Relaxed point defects in Sc3AlO6 (R-3)

Each is one defect in a periodic cell, named by the atoms that it adds and removes. Nearby atoms may have rearranged, and its site needn't be the most stable one. Unless it was free, the lattice is the bulk crystal's, which may come from another functional.

One O vacancy (Al8O47Sc24), relaxed in r2SCANh:
79
Lattice="0 0 -10.0791 -8.6641 5.0022 -13.4389 0 10.0044 13.4389" pbc="T T T"
O -7.021 4.801 -19.472
O -7.693 6.333 -17.509
O -8.095 8.62 -15.637
Sc -7.322 6.698 -15.512
Sc -5.128 4.516 -14.735
O -7.182 4.803 -14.611
Al -8.662 5.005 -13.441
O -4.978 4.019 -12.756
O -7.03 9.8 -12.751
O -2.689 2.309 -12.741
O -7.745 6.183 -12.278
Sc -6.471 7.818 -12.143
Al -4.329 2.504 -11.754
Sc -6.526 4.687 -11.374
O -5.246 6.321 -11.244
O -3.342 3.824 -10.758
O -8.029 8.464 -10.755
O -7.673 11.315 -10.759
O -3.761 6.122 -8.914
O -5.802 7.71 -8.914
O -8.095 13.621 -8.918
Sc -2.984 4.197 -8.781
Sc -7.863 7.999 -8.775
Sc -7.315 11.699 -8.783
Sc -0.797 2.011 -8.023
Sc -5.671 5.814 -8.025
Sc -5.121 9.517 -8.014
O -2.842 2.297 -7.875
O -4.895 3.886 -7.888
O -7.175 9.814 -7.878
Al -4.331 2.503 -6.718
Al -8.662 10.006 -6.72
O -5.328 6.187 -6.045
O -2.694 7.308 -6.037
O -4.977 9.02 -6.035
O -3.423 3.695 -5.558
O -7.746 11.186 -5.548
Sc -2.135 5.32 -5.427
Sc -6.465 12.819 -5.423
Al -4.332 7.503 -5.042
Al -8.654 14.991 -5.032
Sc -2.211 2.201 -4.652
Sc -6.524 9.684 -4.653
O -0.915 3.817 -4.529
O -5.245 11.322 -4.524
O -3.688 5.989 -4.046
O -5.971 7.698 -4.046
O -3.34 8.821 -4.043
O -8.014 13.493 -4.036
O -1.482 5.204 -2.195
O -3.768 11.125 -2.192
O -5.816 12.707 -2.193
Sc -3.538 5.495 -2.066
Sc -2.98 9.206 -2.072
Sc -7.868 12.993 -2.06
Sc -1.343 3.312 -1.292
Sc -0.793 7.007 -1.292
Sc -5.674 10.811 -1.294
O -0.562 1.388 -1.169
O -2.846 7.305 -1.169
O -4.895 8.889 -1.172
Al -4.326 7.509 -0.004
O -0.987 3.691 0.685
O -0.644 6.52 0.687
O -5.315 11.19 0.683
O -3.407 8.694 1.157
Sc -2.134 10.331 1.287
Al -0.001 4.999 1.685
Sc -2.192 7.19 2.064
O -0.915 8.827 2.191
O -1.635 5.204 2.676
O -3.68 10.989 2.679
O -5.966 12.704 2.678
O -1.48 10.206 4.528
Sc -3.534 10.493 4.656
Sc -1.34 8.313 5.425
O -0.564 6.388 5.553
O -0.98 8.672 7.406
O -1.626 10.227 9.369
